Relaxed surfaces of Bi2PdO4 (P4/ncc)

Miller indices refer to the conventional cell with roughly a = 8.6 Å, c = 5.9 Å. A slab's termination, or an adsorbate's site, needn't be the most stable one. Unless it was free, the lattice is the bulk crystal's, which may come from another functional.

A (001) slab with OH added as an adsorbate (16 Bi, 1 H, 33 O and 8 Pd atoms, net moment 1 μB), relaxed in r2SCAN with the first 28 atoms held:
58
Lattice="8.6537 0 0 0 8.6537 0 0 0 25.3916" pbc="T T F"
Pd 2.163 2.163 6.041
O 2.794 0.225 6.2
O 0.225 1.533 6.2
O 4.101 2.794 6.2
O 1.533 4.101 6.2
Bi 4.715 0.618 6.927
Bi 8.265 3.709 6.927
Bi 3.709 4.715 6.927
Bi 0.618 8.265 6.927
O 5.679 4.633 8.011
O 8.348 5.679 8.011
Pd 6.49 6.49 8.009
O 4.633 7.302 8.011
O 7.302 8.348 8.011
O 1.173 0.367 8.906
O 3.96 1.173 8.906
Pd 2.163 2.163 8.909
O 0.367 3.154 8.906
O 3.154 3.96 8.906
Bi 7.872 0.63 9.935
Bi 5.109 3.697 9.935
Bi 0.63 5.109 9.935
Bi 3.697 7.872 9.935
O 7.422 4.696 10.896
O 4.696 5.558 10.896
O 8.284 7.422 10.896
O 5.558 8.284 10.896
Pd 6.49 6.49 10.975
O 3.131 0.39 11.94
O 0.399 1.174 11.925
Pd 2.155 2.153 11.87
O 1.223 3.947 11.947
O 3.933 3.117 11.959
Bi 4.979 0.805 12.934
Bi 3.504 4.968 12.943
Bi 7.994 3.649 12.965
Bi 0.762 7.978 12.972
O 8.247 5.576 13.826
O 5.497 4.71 13.923
Pd 6.482 6.512 13.927
O 4.678 7.504 13.945
O 7.468 8.298 13.926
O 1.34 0.345 14.847
O 4.025 1.358 14.836
Pd 2.187 2.179 14.8
O 0.365 3.043 14.806
O 3.005 4.023 14.852
Bi 4.986 3.941 15.921
Bi 3.9 8.061 15.921
Bi 8.041 0.508 15.951
Bi 0.521 4.669 16.22
O 7.099 4.641 16.604
O 4.593 5.888 16.56
O 5.831 8.474 16.612
Pd 6.517 6.569 16.668
O 8.39 7.277 16.724
O 0.747 2.965 17.528
H 0.45 3.153 18.425

A (001) slab with OH added as an adsorbate (16 Bi, 1 H, 33 O and 8 Pd atoms, net moment 0.4 μB), relaxed in r2SCAN with the first 28 atoms held:
58
Lattice="8.6537 0 0 0 8.6537 0 0 0 25.3916" pbc="T T F"
Pd 2.163 2.163 6.041
O 2.794 0.225 6.2
O 0.225 1.533 6.2
O 4.101 2.794 6.2
O 1.533 4.101 6.2
Bi 4.715 0.618 6.927
Bi 8.265 3.709 6.927
Bi 3.709 4.715 6.927
Bi 0.618 8.265 6.927
O 5.679 4.633 8.011
O 8.348 5.679 8.011
Pd 6.49 6.49 8.009
O 4.633 7.302 8.011
O 7.302 8.348 8.011
O 1.173 0.367 8.906
O 3.96 1.173 8.906
Pd 2.163 2.163 8.909
O 0.367 3.154 8.906
O 3.154 3.96 8.906
Bi 7.872 0.63 9.935
Bi 5.109 3.697 9.935
Bi 0.63 5.109 9.935
Bi 3.697 7.872 9.935
O 7.422 4.696 10.896
O 4.696 5.558 10.896
O 8.284 7.422 10.896
O 5.558 8.284 10.896
Pd 6.49 6.49 10.975
Pd 2.179 2.159 11.843
O 3.169 0.411 11.933
O 0.441 1.149 11.935
O 3.908 3.171 11.889
O 1.162 3.887 11.899
Bi 5.048 0.842 12.924
Bi 7.961 3.464 12.909
Bi 0.853 7.93 12.915
Bi 3.525 5.037 12.999
O 5.497 4.72 13.916
O 8.274 5.359 13.941
Pd 6.536 6.472 13.936
O 4.861 7.602 13.912
O 7.561 8.243 13.909
O 2.874 3.795 14.643
Pd 2.159 1.991 14.679
O 1.446 0.107 14.841
O 4.043 1.329 14.767
O 0.278 2.77 14.75
O 3.575 5.973 15.56
Bi 8.086 0.257 15.919
Bi 0.468 4.758 15.893
Bi 4.704 4.267 15.979
Bi 4.002 8.031 15.982
O 8.455 6.904 16.389
O 6.031 8.208 16.676
O 7.259 4.37 16.783
Pd 6.642 6.283 16.995
O 4.93 5.659 17.914
H 5.291 5.213 18.689

A (001) slab (16 Bi, 32 O and 8 Pd atoms), relaxed in r2SCAN with the first 28 atoms held:
56
Lattice="8.6537 0 0 0 8.6537 0 0 0 25.3916" pbc="T T F"
Pd 2.163 2.163 6.041
O 2.794 0.225 6.2
O 0.225 1.533 6.2
O 4.101 2.794 6.2
O 1.533 4.101 6.2
Bi 4.715 0.618 6.927
Bi 8.265 3.709 6.927
Bi 3.709 4.715 6.927
Bi 0.618 8.265 6.927
O 5.679 4.633 8.011
O 8.348 5.679 8.011
Pd 6.49 6.49 8.009
O 4.633 7.302 8.011
O 7.302 8.348 8.011
O 1.173 0.367 8.906
O 3.96 1.173 8.906
Pd 2.163 2.163 8.909
O 0.367 3.154 8.906
O 3.154 3.96 8.906
Bi 7.872 0.63 9.935
Bi 5.109 3.697 9.935
Bi 0.63 5.109 9.935
Bi 3.697 7.872 9.935
O 7.422 4.696 10.896
O 4.696 5.558 10.896
O 8.284 7.422 10.896
O 5.558 8.284 10.896
Pd 6.49 6.49 10.975
Pd 2.166 2.163 11.914
O 3.096 0.37 11.997
O 0.372 1.233 11.992
O 3.961 3.093 11.997
O 1.232 3.957 11.988
Bi 4.962 0.784 12.952
Bi 8.026 3.547 12.953
Bi 3.551 4.957 12.957
Bi 0.785 8.023 12.952
O 5.503 4.695 13.987
O 8.291 5.501 13.986
Pd 6.494 6.491 13.983
O 4.698 7.482 13.985
O 7.484 8.289 13.985
O 1.357 0.304 14.875
O 4.026 1.357 14.876
Pd 2.167 2.164 14.879
O 0.308 2.973 14.877
O 2.975 4.023 14.878
Bi 8.044 0.387 15.962
Bi 4.944 3.941 15.967
Bi 0.388 4.94 15.965
Bi 3.943 8.041 15.962
O 7.118 4.55 16.688
O 4.551 5.865 16.69
O 8.432 7.117 16.688
O 5.866 8.43 16.691
Pd 6.492 6.491 16.85

A (001) slab (16 Bi, 32 O and 8 Pd atoms), relaxed in HSE06+D4 with the first 28 atoms held:
56
Lattice="8.6537 0 0 0 8.6537 0 0 0 25.3916" pbc="T T F"
Pd 2.163 2.163 6.041
O 2.794 0.225 6.2
O 0.225 1.533 6.2
O 4.101 2.794 6.2
O 1.533 4.101 6.2
Bi 4.715 0.618 6.927
Bi 8.265 3.709 6.927
Bi 3.709 4.715 6.927
Bi 0.618 8.265 6.927
O 5.679 4.633 8.011
O 8.348 5.679 8.011
Pd 6.49 6.49 8.009
O 4.633 7.302 8.011
O 7.302 8.348 8.011
O 1.173 0.367 8.906
O 3.96 1.173 8.906
Pd 2.163 2.163 8.909
O 0.367 3.154 8.906
O 3.154 3.96 8.906
Bi 7.872 0.63 9.935
Bi 5.109 3.697 9.935
Bi 0.63 5.109 9.935
Bi 3.697 7.872 9.935
O 7.422 4.696 10.896
O 4.696 5.558 10.896
O 8.284 7.422 10.896
O 5.558 8.284 10.896
Pd 6.49 6.49 10.975
Pd 2.163 2.163 11.877
O 3.109 0.393 11.951
O 0.393 1.218 11.951
O 3.934 3.109 11.951
O 1.218 3.934 11.951
Bi 4.951 0.783 12.906
Bi 8.029 3.544 12.906
Bi 3.544 4.951 12.906
Bi 0.783 8.029 12.906
O 5.492 4.716 13.907
O 8.265 5.492 13.907
Pd 6.49 6.49 13.904
O 4.716 7.488 13.907
O 7.488 8.265 13.907
O 1.319 0.333 14.814
O 3.994 1.319 14.814
Pd 2.163 2.163 14.824
O 0.333 3.008 14.814
O 3.008 3.994 14.814
Bi 8.018 0.384 15.864
Bi 4.963 3.943 15.864
Bi 0.384 4.963 15.864
Bi 3.943 8.018 15.864
O 7.138 4.576 16.591
O 4.576 5.842 16.591
O 8.405 7.138 16.591
O 5.842 8.405 16.591
Pd 6.49 6.49 16.768

A (001) slab with OH added as an adsorbate (16 Bi, 1 H, 33 O and 8 Pd atoms, net moment 1 μB), relaxed in HSE06+D4 with the first 28 atoms held:
58
Lattice="8.6537 0 0 0 8.6537 0 0 0 25.3916" pbc="T T F"
Pd 2.163 2.163 6.041
O 2.794 0.225 6.2
O 0.225 1.533 6.2
O 4.101 2.794 6.2
O 1.533 4.101 6.2
Bi 4.715 0.618 6.927
Bi 8.265 3.709 6.927
Bi 3.709 4.715 6.927
Bi 0.618 8.265 6.927
O 5.679 4.633 8.011
O 8.348 5.679 8.011
Pd 6.49 6.49 8.009
O 4.633 7.302 8.011
O 7.302 8.348 8.011
O 1.173 0.367 8.906
O 3.96 1.173 8.906
Pd 2.163 2.163 8.909
O 0.367 3.154 8.906
O 3.154 3.96 8.906
Bi 7.872 0.63 9.935
Bi 5.109 3.697 9.935
Bi 0.63 5.109 9.935
Bi 3.697 7.872 9.935
O 7.422 4.696 10.896
O 4.696 5.558 10.896
O 8.284 7.422 10.896
O 5.558 8.284 10.896
Pd 6.49 6.49 10.975
O 3.128 0.409 11.934
O 0.41 1.185 11.914
Pd 2.156 2.172 11.85
O 3.936 3.111 11.926
O 1.164 3.91 11.898
Bi 4.962 0.831 12.888
Bi 7.988 3.547 12.91
Bi 3.648 4.973 12.922
Bi 0.82 8.007 12.874
O 5.571 4.756 13.764
O 8.269 5.492 13.864
Pd 6.515 6.487 13.869
O 4.747 7.487 13.853
O 7.519 8.262 13.874
O 1.338 0.312 14.775
O 4.004 1.29 14.79
Pd 2.178 2.132 14.767
O 0.363 2.999 14.784
O 3.057 3.938 14.758
Bi 8.058 0.415 15.817
Bi 0.501 4.932 15.846
Bi 3.942 7.982 15.817
Bi 4.672 3.791 16.143
O 4.664 5.859 16.49
Pd 6.562 6.453 16.538
O 8.44 7.146 16.501
O 5.879 8.35 16.452
O 7.278 4.607 16.612
O 3.048 3.568 17.52
H 3.26 3.904 18.394
